Relaxed structures: I4/mcm Ta2Si(101) on C2/m NbSb2(10-1)

6 cells of Ta2Si(101) on 4 of NbSb2(10-1), with [31-3] along [121]; the film is strained by −2.9% and −3.0% in the plane and +2.1% along its normal. The learned potential PET-MAD placed the film on the substrate, for up to three pairs of terminations. DFT then relaxed up to 6 Å on each side of the interface, with the rest of the substrate held and the rest of the film rigid, and the same atoms of each slab alone.

The interface (24 Nb, 48 Sb, 36 Si and 72 Ta atoms), relaxed in r2SCAN+rVV10:
180
Lattice="7.3157 9.4491 0 -7.3157 9.4491 0 0 0 35.84" pbc="T T F"
Sb -1.826 2.595 6.547
Sb 1.832 2.595 6.547
Sb -1.826 12.044 6.547
Sb 1.832 12.044 6.547
Sb -1.823 6.398 7.037
Sb 1.834 6.398 7.037
Sb -1.823 15.847 7.037
Sb 1.834 15.847 7.037
Nb -0.002 4.447 7.97
Nb -3.66 13.896 7.97
Nb -0.002 13.896 7.97
Nb 3.656 13.896 7.97
Nb 0.001 1.426 8.504
Nb -3.657 10.875 8.504
Nb 0.001 10.875 8.504
Nb 3.659 10.875 8.504
Sb -5.482 8.643 8.829
Sb -1.824 8.643 8.829
Sb 1.833 8.643 8.829
Sb 5.491 8.643 8.829
Sb -1.828 3.189 9.814
Sb 1.829 3.189 9.814
Sb -1.828 12.638 9.814
Sb 1.829 12.638 9.814
Sb -3.658 5.905 10.428
Sb -0.001 5.905 10.428
Sb 3.657 5.905 10.428
Sb -0.001 15.354 10.428
Sb 0.001 0.344 11.139
Sb -3.657 9.793 11.139
Sb 0.001 9.793 11.139
Sb 3.659 9.793 11.139
Nb -5.487 7.701 11.72
Nb -1.829 7.701 11.72
Nb 1.829 7.701 11.72
Nb 5.487 7.701 11.72
Nb 1.851 4.641 12.395
Nb -1.831 4.667 12.362
Nb -1.818 14.077 12.395
Nb 1.808 14.119 12.379
Sb 3.641 12.033 12.841
Sb 0.005 2.557 12.898
Sb -0.005 11.978 12.91
Sb -3.618 11.961 12.959
Sb -3.665 6.495 13.717
Sb -0.005 6.469 13.71
Sb 3.68 6.457 13.663
Sb -0.012 15.941 13.659
Sb 5.469 9.205 14.19
Sb 1.811 9.039 14.28
Sb -5.455 9.169 14.307
Sb -1.833 9.063 14.377
Sb -1.822 3.7 15.115
Sb 1.804 13.128 15.134
Sb 1.867 3.662 15.162
Sb -1.808 13.118 15.226
Nb 3.614 11.01 15.413
Nb 0.026 1.583 15.532
Nb 0.071 10.906 15.517
Nb -3.71 10.918 15.638
Nb -0.061 17.502 16.117
Nb 3.732 7.907 16.187
Nb -0.049 7.83 16.45
Nb -3.696 8.01 16.515
Sb 1.741 15.424 16.86
Sb 1.874 5.84 17.009
Sb -1.676 15.392 17.037
Sb 5.349 10.114 17.231
Sb 1.973 9.857 17.299
Sb -1.641 10.086 17.403
Sb -2.116 5.308 17.636
Sb -5.7 9.972 17.649
Ta 1.683 3.054 18.905
Ta -1.912 7.746 18.936
Ta 2.885 7.671 19.027
Ta 4.095 12.243 18.98
Ta 0.488 16.968 18.964
Ta -0.797 12.331 19.053
Si -0.76 3.623 19.179
Si 5.337 8.337 19.233
Si 1.657 13.079 19.182
Si -3.215 13.186 19.189
Si -4.342 8.316 19.281
Si 0.445 8.478 19.259
Ta -4.362 5.793 19.442
Ta 0.477 5.873 19.446
Ta -0.668 1.124 19.606
Ta -3.181 10.626 19.558
Ta -1.872 15.262 19.769
Ta 1.792 10.59 19.873
Ta -2.02 5.217 20.919
Ta 2.839 5.226 20.911
Ta -5.648 9.902 20.902
Ta -0.802 9.945 20.971
Ta 4.155 9.901 20.979
Ta 0.478 14.646 20.954
Si -1.927 2.671 21.24
Si -5.552 7.359 21.243
Si -0.691 7.374 21.224
Si -4.393 12.127 21.211
Si 4.176 7.388 21.296
Si 0.475 12.152 21.314
Ta 0.493 3.355 21.544
Ta -3.13 8.07 21.573
Ta 1.722 8.076 21.587
Ta -1.971 12.8 21.591
Ta 2.928 12.813 21.583
Ta -0.704 17.521 21.595
Ta -0.734 1.053 22.919
Ta -4.379 5.78 22.925
Ta 0.481 5.781 22.918
Ta -3.193 10.513 22.909
Ta 1.691 10.514 22.94
Ta -1.95 15.229 22.946
Si -1.959 6.477 23.24
Si 2.909 6.47 23.249
Si -5.637 11.202 23.221
Si -0.763 11.203 23.264
Si 4.134 11.206 23.251
Si 0.487 15.925 23.25
Ta -1.918 3.94 23.565
Ta 2.946 3.928 23.55
Ta -5.579 8.666 23.564
Ta -0.699 8.656 23.57
Ta 4.174 8.655 23.596
Ta 0.513 13.387 23.596
Ta 0.426 3.328 24.896
Ta -3.232 8.053 24.896
Ta 1.645 8.053 24.896
Ta -2.013 12.777 24.896
Ta 2.864 12.777 24.896
Ta -0.794 17.502 24.896
Si 0.504 0.776 25.247
Si -3.154 5.501 25.247
Si 1.723 5.501 25.247
Si -1.934 10.226 25.247
Si 2.943 10.226 25.247
Si -0.715 14.95 25.247
Ta -0.724 6.221 25.587
Ta 4.153 6.221 25.587
Ta -4.382 10.946 25.587
Ta 0.495 10.946 25.587
Ta 5.372 10.946 25.587
Ta 1.715 15.67 25.587
Ta -1.928 3.902 26.9
Ta 2.949 3.902 26.9
Ta -5.586 8.627 26.9
Ta -0.709 8.627 26.9
Ta 4.168 8.627 26.9
Ta 0.51 13.351 26.9
Si 0.479 4.594 27.185
Si -3.179 9.319 27.185
Si 1.698 9.319 27.185
Si 6.575 9.319 27.185
Si -1.959 14.043 27.185
Si 2.918 14.043 27.185
Ta 0.573 2.057 27.554
Ta -3.084 6.781 27.554
Ta 1.793 6.781 27.554
Ta -1.865 11.506 27.554
Ta 3.012 11.506 27.554
Ta -0.646 16.231 27.554
Ta -0.722 6.195 28.774
Ta 4.155 6.195 28.774
Ta -4.38 10.919 28.774
Ta 0.497 10.919 28.774
Ta 5.374 10.919 28.774
Ta 1.716 15.644 28.774
Ta -3.007 4.396 29.324
Ta 1.87 4.396 29.324
Ta -6.665 9.12 29.324
Ta -1.788 9.12 29.324
Ta 3.089 9.12 29.324
Ta -0.568 13.845 29.324
Si -0.605 3.613 29.42
Si -4.263 8.338 29.42
Si 0.614 8.338 29.42
Si 5.492 8.338 29.42
Si -3.044 13.062 29.42
Si 1.834 13.062 29.42

The strained slab of I4/mcm Ta2Si(101) alone (36 Si and 72 Ta atoms), relaxed in r2SCAN+rVV10:
108
Lattice="7.3157 9.4491 0 -7.3157 9.4491 0 0 0 24" pbc="T T F"
Si -0.707 3.706 6.785
Si -4.364 8.43 6.785
Si 0.513 8.43 6.784
Si 5.39 8.43 6.784
Si -3.145 13.155 6.784
Si 1.732 13.155 6.784
Ta 1.688 2.852 6.882
Ta -1.97 7.576 6.882
Ta 2.907 7.576 6.882
Ta -0.75 12.301 6.882
Ta 4.127 12.301 6.882
Ta 0.469 17.025 6.882
Ta -0.66 1.152 7.395
Ta -4.318 5.877 7.395
Ta 0.559 5.877 7.395
Ta -3.099 10.601 7.395
Ta 1.778 10.601 7.395
Ta -1.879 15.326 7.395
Ta -1.966 5.202 8.638
Ta 2.911 5.202 8.638
Ta -5.624 9.926 8.638
Ta -0.746 9.926 8.638
Ta 4.13 9.926 8.638
Ta 0.473 14.651 8.638
Si -1.888 2.659 9.05
Si -5.546 7.384 9.05
Si 4.209 7.384 9.05
Si -4.326 12.108 9.05
Si 0.551 12.108 9.05
Si -0.669 7.384 9.05
Ta 0.523 3.375 9.284
Ta -3.134 8.1 9.284
Ta 1.743 8.1 9.284
Ta -1.915 12.825 9.284
Ta 2.962 12.825 9.284
Ta -0.696 17.549 9.284
Ta -0.7 1.049 10.694
Ta -4.358 5.774 10.694
Ta 0.519 5.774 10.694
Ta -3.138 10.498 10.694
Ta 1.739 10.498 10.694
Ta -1.919 15.223 10.694
Si -1.941 6.498 10.973
Si 2.936 6.498 10.973
Si -5.598 11.222 10.973
Si -0.721 11.222 10.973
Si 4.156 11.222 10.973
Si 0.498 15.947 10.973
Ta -1.891 3.958 11.324
Ta 2.986 3.958 11.324
Ta -5.549 8.683 11.324
Ta -0.672 8.683 11.324
Ta 4.205 8.683 11.324
Ta 0.547 13.407 11.324
Ta 0.462 3.349 12.645
Ta -3.196 8.073 12.645
Ta 1.681 8.073 12.645
Ta -1.976 12.798 12.645
Ta 2.901 12.798 12.645
Ta -0.757 17.522 12.645
Si 0.541 0.797 12.995
Si -3.117 5.522 12.995
Si 1.76 5.522 12.995
Si -1.898 10.246 12.995
Si 2.979 10.246 12.995
Si -0.679 14.971 12.995
Ta -0.687 6.242 13.336
Ta 4.19 6.242 13.336
Ta -4.345 10.966 13.336
Ta 0.532 10.966 13.336
Ta 5.409 10.966 13.336
Ta 1.751 15.691 13.336
Ta -1.892 3.923 14.648
Ta 2.985 3.923 14.648
Ta -5.55 8.647 14.648
Ta -0.673 8.647 14.648
Ta 4.204 8.647 14.648
Ta 0.547 13.372 14.648
Si 0.515 4.615 14.934
Si -3.142 9.339 14.934
Si 1.735 9.339 14.934
Si 6.612 9.339 14.934
Si -1.923 14.064 14.934
Si 2.954 14.064 14.934
Ta 0.61 2.078 15.302
Ta -3.048 6.802 15.302
Ta 1.829 6.802 15.302
Ta -1.829 11.527 15.302
Ta 3.049 11.527 15.302
Ta -0.609 16.251 15.302
Ta -0.686 6.216 16.522
Ta 4.191 6.216 16.522
Ta -4.344 10.94 16.522
Ta 0.533 10.94 16.522
Ta 5.41 10.94 16.522
Ta 1.753 15.665 16.522
Ta -2.97 4.417 17.073
Ta 1.907 4.417 17.073
Ta -6.628 9.141 17.073
Ta -1.751 9.141 17.073
Ta 3.126 9.141 17.073
Ta -0.532 13.866 17.073
Si -0.568 3.634 17.169
Si -4.226 8.358 17.169
Si 0.651 8.358 17.169
Si 5.528 8.358 17.169
Si -3.007 13.083 17.169
Si 1.87 13.083 17.169
